Relaxed structures from a DFT study of these cases:
- tetrakis(dimethylamido)hafnium adsorbed on a full inhibitor layer of 2,2,6,6-tetramethyl-3,5-heptanedione (enol) (bound by Hthd + OH* → C11H19O2* + H2O; 1.4 per nm²) on amorphous SiO2 with 4.1 OH per nm²
- the reaction O-H* + Hf(NMe2)4 → O-Hf(NMe2)3* + HNMe2 (Hf(NMe2)4 = tetrakis(dimethylamido)hafnium) at a full inhibitor layer of 2,2,6,6-tetramethyl-3,5-heptanedione (enol) (bound by Hthd + OH* → C11H19O2* + H2O; 1.4 per nm²) on amorphous SiO2 with 4.1 OH per nm²
- the reaction [C11H19O2]* + Hf(NMe2)4 → NMe2* + [C11H19O2]Hf(NMe2)3 (Hf(NMe2)4 = tetrakis(dimethylamido)hafnium) at a full inhibitor layer of 2,2,6,6-tetramethyl-3,5-heptanedione (enol) (bound by Hthd + OH* → C11H19O2* + H2O; 1.4 per nm²) on amorphous SiO2 with 4.1 OH per nm²
- tetrakis(dimethylamido)hafnium adsorbed on a full inhibitor layer of 2,2,6,6-tetramethyl-3,5-heptanedione (enol) (bound by Hthd + OH* → C11H19O2* + H2O; 1.4 per nm²), less one molecule per cell, on amorphous SiO2 with 4.1 OH per nm²
- the reaction O-H* + Hf(NMe2)4 → O-Hf(NMe2)3* + HNMe2 (Hf(NMe2)4 = tetrakis(dimethylamido)hafnium) at a full inhibitor layer of 2,2,6,6-tetramethyl-3,5-heptanedione (enol) (bound by Hthd + OH* → C11H19O2* + H2O; 1.4 per nm²), less one molecule per cell, on amorphous SiO2 with 4.1 OH per nm²
- the reaction [C11H19O2]* + Hf(NMe2)4 → NMe2* + [C11H19O2]Hf(NMe2)3* (Hf(NMe2)4 = tetrakis(dimethylamido)hafnium) at a full inhibitor layer of 2,2,6,6-tetramethyl-3,5-heptanedione (enol) (bound by Hthd + OH* → C11H19O2* + H2O; 1.4 per nm²), less one molecule per cell, on amorphous SiO2 with 4.1 OH per nm²

They can include metastable forms and reference structures, such as a clean host or a free molecule. Learned potentials proposed many of the starting structures, and made any amorphous part.

A slab (C30H72HfN4O62Si29), relaxed in r2SCAN+rVV10 with the first 34 atoms held:
198
Lattice="12.0481 0 0 -0.1842 12.0409 0 0 0 30" pbc="T T F"
H 6.495 8.504 6
H 1.397 2.37 6.221
H 5.891 4.253 6.189
H 11.44 11.547 6.236
O 0.269 11.591 6.618
O 0.771 2.226 6.933
O 8.161 3.645 7.092
H 10.633 4.226 7.212
Si 6.606 3.958 7.436
Si 6.571 8.685 7.449
Si 0.771 0.764 7.654
O 7.192 10.182 7.744
H 2.94 4.14 7.884
Si 9.444 3.98 8.027
O 5.941 2.668 8.148
O 7.549 7.546 8.092
O 5.076 8.57 8.086
O 2.237 0.405 8.21
O 6.488 5.182 8.481
O 9.145 0.083 8.704
O 11.695 0.874 8.784
O 9.067 5.368 8.81
O 3.884 10.753 8.875
O 9.703 2.679 8.951
Si 7.654 6.183 8.968
Si 7.948 10.878 9.001
Si 3.326 0.06 9.346
Si 10.2 1.178 9.301
Si 4.285 9.267 9.312
O 8.806 9.659 9.647
O 2.968 8.441 9.835
O 6.863 11.426 10.101
O 5.329 9.28 10.562
O 2.308 11.819 10.685
Si 2.993 4.294 9.342
O 2.992 5.889 9.489
O 4.477 1.16 9.665
Si 5.363 2.517 9.663
O 4.365 3.735 9.993
O 1.778 3.611 10.181
O 7.315 6.469 10.518
Si 2.847 7.029 10.594
O 6.563 2.652 10.765
O 10.317 1.049 10.895
Si 9.204 9.494 11.216
O 1.418 6.806 11.335
O 10.689 10.034 11.462
O 11.739 3.174 11.643
O 4.138 7.038 11.592
Si 1.301 3.306 11.706
O 9.027 7.979 11.728
Si 7.096 11.48 11.716
O 9.083 3.125 11.895
Si 4.981 8.402 11.919
O 7.924 0.865 12.048
Si 10.478 2.222 12
Si 7.593 2.432 11.998
Si 7.683 7.102 11.953
Si 2.023 0.309 12.127
O 8.179 10.367 12.101
O 2.029 1.94 12.236
O 0.329 11.861 12.308
O 6.419 7.972 12.516
O 1.675 4.578 12.68
Si 11.476 10.61 12.746
Si 1.166 6.127 12.794
O 5.867 11.33 12.766
O 4 9.256 12.878
O 8 5.96 13.028
O 0.384 9.37 13.176
O 2.759 11.624 13.244
O 10.714 1.618 13.443
O 11.702 6.164 13.397
O 7.022 2.819 13.465
H 9.261 3.905 13.562
O 1.942 7.171 13.795
Si 3.378 10.3 13.946
O 10.488 11.154 13.909
Si 1.156 8.52 14.313
H 4.999 5.262 14.45
Si 5.942 11.378 14.421
O 9.268 4.247 14.473
Si 8.567 5.706 14.524
Si 10.265 0.546 14.643
O 8.742 1.137 14.776
Si 7.359 1.967 14.838
Si 11.261 6.595 14.932
O 9.654 6.844 14.921
H 5.57 7.698 14.904
O 2.281 9.533 14.885
O 4.543 10.768 14.943
O 6.18 0.859 14.958
O 7.115 10.443 15.001
H 1.943 1.409 15.058
H 3.459 5.412 15.308
O 0.012 7.975 15.328
H 7.952 10.82 15.316
C 4.522 5.193 15.427
O 7.212 5.832 15.432
O 11.506 1.145 15.652
H 3.99 7.874 15.689
H 4.631 4.168 15.79
C 5.038 7.62 15.851
C 2.292 1.073 16.034
O 11.686 5.492 16.025
H 2.276 12.037 16.005
H 0.688 3.29 16.144
O 9.504 11.452 16.093
H 3.248 1.559 16.242
O 7.276 2.882 16.162
H 8.034 3.475 16.286
H 10.94 4.998 16.41
C 5.127 6.199 16.425
H 5.465 8.352 16.54
H 8.422 9.109 16.521
C 6.592 5.873 16.595
C 12.032 0.744 16.78
O 9.23 4.861 16.997
C 1.279 1.439 17.131
C 1.055 2.955 17.111
H 9.925 8.44 17.164
C 10.06 11.207 17.21
H 2.003 3.462 17.308
C 9.004 8.962 17.43
H 3.296 6.344 17.532
H 5.305 10.313 17.539
H 3.547 10.374 17.617
H 7.427 11.257 17.629
C 11.271 11.816 17.569
H 4.484 11.874 17.609
C 4.348 6.129 17.735
C 7.193 5.659 17.806
H 4.926 2.55 17.912
H 0.341 3.265 17.879
C 8.528 5.182 17.977
C 4.464 10.853 17.994
H 8.425 8.32 18.099
H 4.407 5.135 18.183
C 9.31 10.282 18.151
C 1.818 1.005 18.491
H 6.191 1.496 18.545
H 4.7 6.864 18.462
C 8.002 11.005 18.52
H 11.74 11.556 18.5
H 1.839 11.973 18.527
H 2.763 1.515 18.682
H 10.167 3.192 18.674
H 11.104 5.554 18.663
H 6.576 5.792 18.679
C 5.568 2.367 18.789
H 6.246 3.228 18.869
H 8.204 11.922 19.081
H 11.048 9.489 19.209
H 7.39 10.356 19.151
H 1.133 1.262 19.303
H 8.591 2.848 19.396
C 9.124 4.967 19.371
H 10.181 6.875 19.385
C 10.096 9.979 19.427
N 4.528 10.832 19.438
C 9.482 3.476 19.474
C 10.406 5.809 19.46
H 3.285 3.57 19.62
H 5.33 8.874 19.617
H 3.56 8.96 19.613
C 4.471 9.48 19.95
N 4.807 2.15 20.004
H 10.289 10.88 20.013
H 9.509 9.303 20.051
C 4.023 3.295 20.391
H 9.959 3.275 20.436
H 10.892 5.63 20.422
H 7.266 4.755 20.498
C 8.183 5.35 20.511
H 7.91 6.408 20.473
H 4.655 4.182 20.557
Hf 4.987 0.295 20.787
H 4.46 9.47 21.047
H 2.034 11.106 21.004
H 3.48 3.088 21.315
H 8.661 1.249 21.532
H 8.678 5.166 21.467
H 7.227 2.286 21.649
N 6.815 0.231 21.709
H 8.21 10.862 21.667
H 6.597 10.174 21.886
C 7.673 1.356 22.009
C 2.12 11.462 22.033
C 7.231 11.029 22.141
H 1.459 0.099 22.226
N 3.577 0.08 22.243
H 1.996 10.595 22.701
H 7.85 1.463 23.091
H 7.391 11.008 23.23
C 3.729 0.519 23.613
H 4.707 0.983 23.761
H 2.959 1.253 23.892
H 3.462 11.722 24.322

A slab (C30H72HfN4O62Si29), relaxed in r2SCAN+rVV10 with the first 34 atoms held:
198
Lattice="12.0481 0 0 -0.1842 12.0409 0 0 0 30" pbc="T T F"
H 6.495 8.504 6
H 1.397 2.37 6.221
H 5.891 4.253 6.189
H 11.44 11.547 6.236
O 0.269 11.591 6.618
O 0.771 2.226 6.933
O 8.161 3.645 7.092
H 10.633 4.226 7.212
Si 6.606 3.958 7.436
Si 6.571 8.685 7.449
Si 0.771 0.764 7.654
O 7.192 10.182 7.744
H 2.94 4.14 7.884
Si 9.444 3.98 8.027
O 5.941 2.668 8.148
O 7.549 7.546 8.092
O 5.076 8.57 8.086
O 2.237 0.405 8.21
O 6.488 5.182 8.481
O 9.145 0.083 8.704
O 11.695 0.874 8.784
O 9.067 5.368 8.81
O 3.884 10.753 8.875
O 9.703 2.679 8.951
Si 7.654 6.183 8.968
Si 7.948 10.878 9.001
Si 3.326 0.06 9.346
Si 10.2 1.178 9.301
Si 4.285 9.267 9.312
O 8.806 9.659 9.647
O 2.968 8.441 9.835
O 6.863 11.426 10.101
O 5.329 9.28 10.562
O 2.308 11.819 10.685
Si 2.995 4.295 9.342
O 2.993 5.891 9.488
O 4.477 1.161 9.665
Si 5.364 2.517 9.664
O 4.367 3.736 9.994
O 1.779 3.612 10.181
O 7.315 6.47 10.518
Si 2.848 7.029 10.595
O 6.565 2.652 10.766
O 10.319 1.05 10.896
Si 9.205 9.494 11.215
O 1.421 6.805 11.337
O 10.69 10.035 11.458
O 11.74 3.175 11.641
O 4.141 7.037 11.591
Si 1.303 3.307 11.707
O 9.029 7.978 11.727
Si 7.096 11.48 11.717
O 9.084 3.125 11.894
Si 4.982 8.402 11.92
O 7.926 0.865 12.047
Si 10.479 2.224 11.999
Si 7.595 2.432 11.999
Si 7.684 7.101 11.953
Si 2.025 0.309 12.129
O 8.179 10.366 12.1
O 2.03 1.94 12.235
O 0.332 11.861 12.311
O 6.42 7.972 12.517
O 1.678 4.578 12.68
Si 11.476 10.61 12.745
Si 1.168 6.127 12.796
O 5.867 11.33 12.766
O 3.999 9.253 12.878
O 8 5.956 13.027
O 0.382 9.369 13.175
O 2.765 11.625 13.242
O 10.717 1.622 13.443
O 11.704 6.159 13.399
O 7.022 2.818 13.465
H 9.266 3.901 13.57
O 1.943 7.172 13.796
Si 3.38 10.299 13.946
O 10.483 11.156 13.904
Si 1.154 8.521 14.314
H 5.019 5.251 14.406
Si 5.945 11.377 14.423
O 9.266 4.246 14.48
Si 8.563 5.705 14.525
Si 10.265 0.547 14.639
O 8.742 1.135 14.773
Si 7.36 1.965 14.839
Si 11.258 6.593 14.932
O 9.652 6.844 14.916
H 5.55 7.687 14.914
O 2.279 9.535 14.883
O 4.545 10.763 14.942
O 6.181 0.858 14.96
O 7.12 10.442 14.997
H 1.934 1.414 15.058
H 3.464 5.366 15.243
O 0.009 7.974 15.326
H 7.956 10.816 15.321
C 4.527 5.158 15.375
O 7.211 5.833 15.431
O 11.501 1.139 15.654
H 4.643 4.127 15.721
H 3.953 7.825 15.672
C 5.001 7.585 15.85
H 2.469 0.002 15.999
C 2.289 1.078 16.032
O 11.681 5.492 16.028
O 9.498 11.441 16.091
H 3.241 1.573 16.24
O 7.279 2.879 16.164
H 0.678 3.284 16.159
H 8.035 3.473 16.292
H 10.934 5.008 16.424
C 5.104 6.154 16.4
H 8.433 9.088 16.506
C 6.572 5.849 16.586
H 5.405 8.31 16.559
C 12.029 0.729 16.779
O 9.219 4.867 17.014
C 1.273 1.428 17.134
C 1.039 2.943 17.127
H 9.934 8.422 17.157
C 10.057 11.189 17.204
H 1.981 3.454 17.338
C 9.009 8.94 17.417
H 3.257 6.252 17.484
H 5.296 10.308 17.509
H 3.537 10.355 17.598
H 7.419 11.22 17.62
C 11.273 11.793 17.56
H 4.463 11.862 17.631
C 4.308 6.047 17.698
C 7.161 5.634 17.802
H 4.949 2.476 17.933
H 0.315 3.24 17.892
C 8.506 5.186 17.986
C 4.453 10.828 17.985
H 4.375 5.044 18.125
H 8.427 8.295 18.081
C 9.309 10.26 18.143
H 4.641 6.771 18.444
C 1.818 0.983 18.488
C 7.997 10.977 18.512
H 11.745 11.527 18.487
H 1.839 11.951 18.512
H 6.219 1.425 18.563
H 2.763 1.492 18.68
H 10.142 3.204 18.739
H 11.079 5.566 18.681
H 6.533 5.747 18.669
C 5.592 2.294 18.809
H 6.267 3.158 18.891
H 7.389 10.329 19.148
H 8.194 11.899 19.067
H 11.047 9.468 19.202
H 1.135 1.231 19.305
C 9.094 4.997 19.388
H 10.157 6.902 19.379
C 10.095 9.958 19.419
N 4.522 10.763 19.427
H 8.557 2.879 19.453
C 9.449 3.507 19.524
C 10.378 5.837 19.47
H 5.342 8.806 19.546
H 3.57 8.878 19.533
H 3.32 3.504 19.639
C 4.474 9.394 19.894
N 4.833 2.074 20.024
H 9.507 9.28 20.041
H 10.287 10.859 20.007
C 4.053 3.222 20.413
H 10.859 5.671 20.437
H 7.846 6.453 20.43
H 9.915 3.327 20.496
H 7.243 4.788 20.53
C 8.145 5.405 20.514
H 4.69 4.105 20.583
Hf 5.012 0.21 20.792
H 4.457 9.349 20.989
H 2.021 11.184 20.957
H 3.505 3.014 21.333
H 8.724 1.019 21.437
H 8.648 5.278 21.475
H 7.348 2.125 21.613
H 8.144 10.631 21.648
N 6.837 0.095 21.704
H 6.498 10.049 21.936
C 7.763 1.175 21.957
C 2.133 11.441 22.013
C 7.192 10.869 22.147
H 1.515 0.108 22.275
N 3.445 12.003 22.266
H 1.962 10.526 22.603
H 7.993 1.271 23.03
H 7.384 10.866 23.232
C 3.821 0.263 23.668
H 4.828 0.649 23.842
H 3.101 1.016 24.025
H 3.505 11.41 24.297

A slab (C22H48O62Si29), relaxed in r2SCAN+rVV10 with the first 34 atoms held:
161
Lattice="12.0481 0 0 -0.1842 12.0409 0 0 0 30" pbc="T T F"
H 6.495 8.504 6
H 1.397 2.37 6.221
H 5.891 4.253 6.189
H 11.44 11.547 6.236
O 0.269 11.591 6.618
O 0.771 2.226 6.933
O 8.161 3.645 7.092
H 10.633 4.226 7.212
Si 6.606 3.958 7.436
Si 6.571 8.685 7.449
Si 0.771 0.764 7.654
O 7.192 10.182 7.744
H 2.94 4.14 7.884
Si 9.444 3.98 8.027
O 5.941 2.668 8.148
O 7.549 7.546 8.092
O 5.076 8.57 8.086
O 2.237 0.405 8.21
O 6.488 5.182 8.481
O 9.145 0.083 8.704
O 11.695 0.874 8.784
O 9.067 5.368 8.81
O 3.884 10.753 8.875
O 9.703 2.679 8.951
Si 7.654 6.183 8.968
Si 7.948 10.878 9.001
Si 3.326 0.06 9.346
Si 10.2 1.178 9.301
Si 4.285 9.267 9.312
O 8.806 9.659 9.647
O 2.968 8.441 9.835
O 6.863 11.426 10.101
O 5.329 9.28 10.562
O 2.308 11.819 10.685
Si 2.996 4.293 9.342
O 2.996 5.889 9.488
O 4.478 1.16 9.665
Si 5.365 2.517 9.663
O 4.368 3.735 9.993
O 1.781 3.61 10.18
O 7.314 6.47 10.518
Si 2.848 7.028 10.593
O 6.566 2.651 10.764
O 10.316 1.049 10.896
Si 9.203 9.494 11.215
O 1.418 6.804 11.33
O 10.689 10.03 11.46
O 11.74 3.175 11.636
O 4.137 7.04 11.593
Si 1.303 3.305 11.704
O 9.024 7.979 11.73
Si 7.093 11.48 11.715
O 9.085 3.124 11.898
Si 4.979 8.405 11.921
Si 10.481 2.224 11.998
Si 7.593 2.432 12
Si 7.679 7.103 11.953
Si 2.024 0.308 12.128
O 7.922 0.864 12.053
O 8.179 10.368 12.099
O 2.028 1.939 12.235
O 0.331 11.858 12.306
O 6.416 7.973 12.518
O 1.677 4.577 12.676
Si 11.475 10.609 12.744
Si 1.168 6.126 12.79
O 5.859 11.326 12.757
O 3.998 9.257 12.881
O 7.992 5.96 13.03
O 0.38 9.369 13.179
O 2.759 11.625 13.249
O 10.727 1.623 13.442
O 11.704 6.161 13.392
O 7.021 2.826 13.464
H 9.259 3.899 13.574
O 1.944 7.171 13.789
O 10.481 11.158 13.9
Si 3.38 10.301 13.951
Si 1.157 8.519 14.311
Si 5.944 11.374 14.413
O 9.263 4.249 14.482
H 5.006 5.344 14.452
Si 8.564 5.709 14.522
Si 10.265 0.551 14.635
O 8.75 1.159 14.774
Si 7.357 1.973 14.838
O 6.19 0.854 14.943
Si 11.263 6.589 14.927
O 9.657 6.842 14.916
O 2.28 9.531 14.885
O 4.547 10.766 14.948
H 5.611 7.763 14.979
O 7.121 10.432 14.971
H 1.978 1.354 15.11
H 3.47 5.468 15.319
O 0.016 7.967 15.326
H 7.961 10.804 15.281
C 4.533 5.246 15.429
O 7.227 5.845 15.452
O 11.51 1.127 15.653
H 4.015 7.911 15.735
H 4.645 4.211 15.762
C 5.06 7.66 15.914
O 11.685 5.484 16.018
C 2.297 1.044 16.104
H 0.686 3.257 16.106
O 9.489 11.452 16.076
H 2.284 12.007 16.106
O 7.26 2.886 16.162
H 3.246 1.536 16.328
H 8.018 3.474 16.303
H 10.938 4.993 16.407
H 8.607 9.014 16.409
C 5.143 6.223 16.453
C 6.606 5.881 16.615
H 5.468 8.379 16.627
C 12.012 0.733 16.794
O 9.244 4.838 17.04
C 1.014 2.95 17.095
C 1.251 1.437 17.161
H 10.107 8.457 17.157
C 10.028 11.2 17.198
H 1.946 3.473 17.323
C 9.13 8.901 17.357
H 7.325 10.977 17.457
H 3.311 6.344 17.558
C 11.233 11.812 17.579
H 0.261 3.267 17.822
C 7.206 5.662 17.824
C 4.361 6.125 17.761
C 8.547 5.204 18.006
H 8.556 8.208 17.977
C 9.278 10.236 18.101
H 4.42 5.122 18.19
C 7.892 10.844 18.377
C 1.757 1.046 18.547
H 4.711 6.848 18.501
H 11.686 11.554 18.518
H 11.162 5.39 18.647
H 1.805 12.022 18.611
H 6.59 5.8 18.696
H 2.677 1.595 18.751
H 9.991 3.132 18.869
H 7.978 11.811 18.878
H 7.332 10.169 19.029
H 1.036 1.298 19.329
H 10.385 6.846 19.268
H 10.984 9.552 19.278
C 9.144 5.061 19.41
C 10.503 5.772 19.425
C 9.997 9.995 19.427
H 8.392 3.022 19.618
C 9.346 3.554 19.641
H 9.409 9.296 20.024
H 10.108 10.914 20.007
H 8.041 6.693 20.344
H 10.984 5.621 20.394
C 8.261 5.637 20.515
H 9.81 3.389 20.616
H 7.317 5.097 20.61
H 8.781 5.557 21.472

A slab (C22H48O62Si29), relaxed in r2SCAN+rVV10 with the first 34 atoms held:
161
Lattice="12.0481 0 0 -0.1842 12.0409 0 0 0 30" pbc="T T F"
H 6.495 8.504 6
H 1.397 2.37 6.221
H 5.891 4.253 6.189
H 11.44 11.547 6.235
O 0.269 11.591 6.618
O 0.771 2.226 6.933
O 8.161 3.645 7.092
H 10.633 4.226 7.212
Si 6.606 3.958 7.436
Si 6.571 8.685 7.449
Si 0.771 0.764 7.654
O 7.192 10.182 7.744
H 2.94 4.14 7.884
Si 9.444 3.98 8.027
O 5.941 2.668 8.148
O 7.549 7.546 8.092
O 5.076 8.57 8.086
O 2.237 0.405 8.21
O 6.488 5.182 8.481
O 9.145 0.083 8.704
O 11.695 0.874 8.784
O 9.067 5.368 8.81
O 3.884 10.753 8.875
O 9.703 2.679 8.951
Si 7.654 6.183 8.968
Si 7.948 10.878 9.001
Si 3.326 0.06 9.346
Si 10.2 1.178 9.301
Si 4.285 9.267 9.312
O 8.806 9.659 9.647
O 2.968 8.441 9.835
O 6.863 11.426 10.101
O 5.329 9.28 10.562
O 2.308 11.819 10.685
Si 2.993 4.295 9.339
O 3.005 5.891 9.483
O 4.477 1.159 9.663
Si 5.36 2.517 9.661
O 4.36 3.732 9.993
O 1.77 3.617 10.169
O 7.321 6.466 10.523
Si 2.852 7.027 10.59
O 6.558 2.651 10.761
O 10.32 1.055 10.894
Si 9.203 9.498 11.217
O 1.42 6.8 11.321
O 10.686 10.04 11.473
O 11.741 3.182 11.646
O 4.138 7.042 11.593
Si 1.305 3.307 11.697
O 9.027 7.982 11.728
Si 7.094 11.484 11.717
O 9.074 3.142 11.866
Si 4.981 8.406 11.922
O 7.925 0.87 12.045
Si 10.467 2.241 11.987
Si 7.592 2.437 11.989
Si 7.685 7.103 11.958
Si 2.022 0.308 12.127
O 8.176 10.369 12.101
O 2.031 1.939 12.216
O 0.33 11.86 12.32
O 6.418 7.971 12.519
O 1.7 4.576 12.666
Si 1.186 6.123 12.783
Si 11.466 10.617 12.762
O 5.862 11.333 12.763
O 4.002 9.261 12.882
O 8.01 5.975 13.047
O 0.352 9.368 13.217
O 2.753 11.628 13.256
O 10.662 1.643 13.435
O 11.728 6.143 13.394
O 7.03 2.829 13.455
H 9.236 3.905 13.578
O 1.957 7.181 13.773
O 10.478 11.185 13.913
Si 3.378 10.301 13.954
Si 1.16 8.511 14.323
H 5.023 5.539 14.392
Si 5.934 11.393 14.42
O 9.243 4.242 14.49
Si 8.579 5.719 14.543
Si 10.245 0.574 14.645
O 8.712 1.12 14.805
Si 7.339 1.974 14.833
O 6.149 0.88 14.932
Si 11.3 6.546 14.937
O 9.701 6.828 14.923
O 2.282 9.53 14.889
H 2.458 1.376 14.955
O 7.121 10.475 14.997
O 4.541 10.773 14.952
H 1.299 2.716 15.094
H 5.646 7.882 15.093
H 3.496 5.522 15.283
H 7.944 10.863 15.324
C 4.569 5.339 15.363
O 0.052 7.922 15.354
O 7.245 5.913 15.466
O 11.462 1.247 15.642
C 2.036 2.12 15.631
H 4.732 4.286 15.605
H 4.03 7.975 15.817
H 2.847 2.779 15.945
O 11.716 5.404 15.996
C 5.073 7.718 16.006
O 7.246 2.902 16.147
O 9.593 11.489 16.143
H 8.018 3.473 16.268
H 10.951 4.966 16.413
C 0.211 0.642 16.481
C 5.153 6.251 16.458
C 6.613 5.899 16.624
H 9.369 8.484 16.6
H 5.458 8.395 16.773
C 1.424 1.457 16.871
O 9.256 4.889 16.999
H 8.013 9.545 16.983
C 10.421 11.008 16.983
H 2.612 11.804 16.966
C 11.747 11.472 17.053
H 0.172 3.183 17.309
C 8.892 9.057 17.396
H 3.303 6.304 17.54
C 2.483 0.612 17.578
C 4.349 6.068 17.743
H 0.394 11.008 17.728
H 3.364 1.23 17.759
C 0.904 2.557 17.818
C 7.193 5.598 17.826
C 8.519 5.091 17.984
C 9.864 10.057 18.029
H 1.741 3.192 18.118
H 4.399 5.037 18.103
H 11.564 8.692 18.081
H 8.557 8.355 18.164
H 2.135 0.24 18.544
H 9.781 2.797 18.507
H 4.69 6.735 18.539
H 8.303 11.502 18.519
H 0.452 2.128 18.716
H 11.11 4.954 18.738
H 6.561 5.662 18.694
C 10.965 9.295 18.767
C 9.099 10.953 19.025
H 8.139 2.678 19.152
C 9.123 3.123 19.314
H 11.626 9.957 19.328
C 9.039 4.66 19.358
C 10.444 5.244 19.549
H 10.497 8.623 19.489
H 9.767 11.67 19.508
H 10.412 6.335 19.587
H 8.651 10.325 19.798
H 9.52 2.752 20.262
H 7.164 4.615 20.476
H 10.866 4.883 20.489
C 8.144 5.093 20.517
H 8.002 6.176 20.532
H 8.611 4.804 21.461

A slab (C30H72HfN4O62Si29), relaxed in r2SCAN+rVV10 with the first 34 atoms held:
198
Lattice="12.0481 0 0 -0.1842 12.0409 0 0 0 30" pbc="T T F"
H 6.495 8.504 6
H 1.397 2.37 6.221
H 5.891 4.253 6.189
H 11.44 11.547 6.236
O 0.269 11.591 6.618
O 0.771 2.226 6.933
O 8.161 3.645 7.092
H 10.633 4.226 7.212
Si 6.606 3.958 7.436
Si 6.571 8.685 7.449
Si 0.771 0.764 7.654
O 7.192 10.182 7.744
H 2.94 4.14 7.884
Si 9.444 3.98 8.027
O 5.941 2.668 8.148
O 7.549 7.546 8.092
O 5.076 8.57 8.086
O 2.237 0.405 8.21
O 6.488 5.182 8.481
O 9.145 0.083 8.704
O 11.695 0.874 8.784
O 9.067 5.368 8.81
O 3.884 10.753 8.875
O 9.703 2.679 8.951
Si 7.654 6.183 8.968
Si 7.948 10.878 9.001
Si 3.326 0.06 9.346
Si 10.2 1.178 9.301
Si 4.285 9.267 9.312
O 8.806 9.659 9.647
O 2.968 8.441 9.835
O 6.863 11.426 10.101
O 5.329 9.28 10.562
O 2.308 11.819 10.685
Si 2.984 4.284 9.327
O 3.037 5.881 9.454
O 4.485 1.148 9.656
Si 5.363 2.51 9.686
O 4.338 3.711 9.999
O 1.723 3.623 10.115
O 7.332 6.433 10.539
Si 2.849 7.015 10.554
O 10.265 1.065 10.901
O 6.475 2.615 10.893
O 1.381 6.795 11.206
Si 9.187 9.481 11.224
O 10.645 10.048 11.534
O 11.67 3.184 11.618
Si 1.235 3.304 11.634
O 4.116 7.029 11.585
Si 7.062 11.477 11.702
O 8.992 7.971 11.758
O 8.975 3.145 11.883
Si 4.932 8.415 11.901
Si 10.376 2.268 11.99
Si 7.641 7.096 11.976
Si 1.989 0.307 12.117
O 1.971 1.939 12.143
Si 7.527 2.413 12.137
O 8.151 10.358 12.106
O 7.861 0.838 12.159
O 0.299 11.855 12.321
O 6.386 8.007 12.477
O 1.639 4.586 12.582
O 5.782 11.225 12.648
Si 1.124 6.132 12.664
O 3.887 9.289 12.773
Si 11.414 10.651 12.826
O 7.863 6.018 13.159
O 11.653 6.187 13.233
O 0.257 9.379 13.303
O 2.703 11.652 13.285
O 10.535 1.698 13.451
O 1.923 7.173 13.644
O 7.103 2.774 13.675
Si 3.328 10.288 13.921
H 8.976 3.815 14.016
H 7.834 10.059 14.036
O 10.46 11.276 13.975
H 5.81 5.202 14.076
H 4.072 5.121 14.277
Si 1.144 8.465 14.297
Si 5.951 11.198 14.295
H 2.565 2.147 14.414
H 4.158 7.568 14.449
H 1.183 3.22 14.717
Si 8.46 5.86 14.661
H 5.9 7.846 14.666
O 7.163 10.215 14.712
O 6.269 0.641 14.833
Si 10.329 0.682 14.773
O 9.092 4.363 14.804
C 5.02 5.099 14.817
Si 11.261 6.505 14.807
O 9.694 6.896 14.838
O 2.268 9.479 14.862
O 4.547 10.667 14.892
O 8.816 1.21 15.129
Si 7.309 1.853 15.074
C 2.081 2.785 15.15
C 4.973 7.593 15.17
H 5.131 4.122 15.294
O 0.116 7.759 15.335
H 2.768 3.596 15.39
O 11.652 1.565 15.516
H 11.046 4.478 15.57
O 11.627 5.233 15.739
C 5.035 6.227 15.853
O 7.451 6.156 15.88
H 4.766 8.37 15.905
H 10.235 9.05 15.971
H 2.909 6.18 16.056
H 3.286 0.45 16.194
C 0.604 1.067 16.195
O 10.088 11.739 16.327
C 1.769 2.007 16.424
O 6.964 2.486 16.491
C 6.339 6.254 16.623
C 3.776 6.127 16.718
C 0.341 11.846 16.752
C 3.019 1.258 16.878
H 3.866 1.945 16.9
H 6.105 10.222 16.939
C 11.13 11.251 16.901
C 9.957 9.116 17.018
H 9.247 2.173 17.087
H 8.933 9.481 17.057
H 7.564 11.203 17.089
H 0.419 3.524 17.25
H 1.198 11.425 17.248
H 3.713 5.193 17.27
H 0.76 9.085 17.266
H 3.694 6.958 17.422
C 1.343 3.012 17.512
H 8.335 4.296 17.453
H 9.978 8.12 17.453
H 2.115 3.776 17.591
C 6.703 10.812 17.644
H 10.095 4.367 17.665
H 5.136 3.85 17.791
C 10.906 10.049 17.784
H 2.904 0.845 17.881
C 6.383 6.508 17.952
H 11.235 1.989 18.133
N 9.178 2.469 18.06
C 9.166 3.943 18.057
C 0.17 9.344 18.143
H 4.085 10.857 18.185
N 5.932 11.873 18.246
H 5.414 6.576 18.412
H 7.087 10.1 18.397
Hf 6.994 1.639 18.49
H 1.234 2.53 18.485
O 8.688 6.685 18.464
H -0.07 8.416 18.665
C 10.359 1.956 18.772
H 3.732 3.398 18.789
C 4.787 3.701 18.815
C 7.52 6.733 18.829
H 0.783 9.953 18.812
H 9.295 11.002 18.917
C 4.759 11.351 18.904
H 10.178 0.942 19.106
H 9.047 4.298 19.078
C 10.238 10.485 19.095
H 4.826 4.674 19.326
H 4.392 0.105 19.407
N 5.595 2.716 19.485
H 10.551 2.577 19.645
H 10.029 9.59 19.68
H 5.025 10.597 19.662
H 10.895 11.129 19.685
H 5.565 8.364 19.978
N 7.843 1.014 20.292
C 7.208 6.971 20.329
H 7.088 11.038 20.317
H 5.027 6.736 20.427
H 6.803 4.824 20.545
H 8.069 8.957 20.475
C 5.795 7.494 20.598
H 8.542 2.953 20.735
H 9.238 7.643 20.666
H 4.051 2.179 20.813
C 5.106 2.497 20.829
C 8.222 7.962 20.896
H 8.447 5.315 20.983
C 7.397 5.612 21.018
C 7.53 11.788 20.97
C 8.451 1.967 21.194
H 5.687 1.727 21.333
H 8.505 11.404 21.316
H 5.146 3.419 21.43
H 9.455 1.655 21.527
H 5.717 7.8 21.644
H 6.894 11.865 21.87
H 8.108 8.033 21.98
H 7.847 2.098 22.108
H 7.099 5.683 22.068
